Relaxed crystal structures

MoRePt2 (Pmm2), relaxed in r2SCAN:
{"group": "Pmm2", "cell": {"a": 4.461, "b": 2.725, "c": 4.917}, "sites": [["Mo", "1b", 0, 0.5, 0.838], ["Re", "1d", 0.5, 0.5, 0.1516], ["Pt", "1a", 0, 0, 0.3329], ["Pt", "1c", 0.5, 0, 0.6536]]}

WCrPt2 (Pmm2), relaxed in r2SCAN:
{"group": "Pmm2", "cell": {"a": 4.523, "b": 2.732, "c": 4.837}, "sites": [["Cr", "1b", 0, 0.5, 0.838], ["W", "1d", 0.5, 0.5, 0.1858], ["Pt", "1a", 0, 0, 0.3352], ["Pt", "1c", 0.5, 0, 0.6954]]}
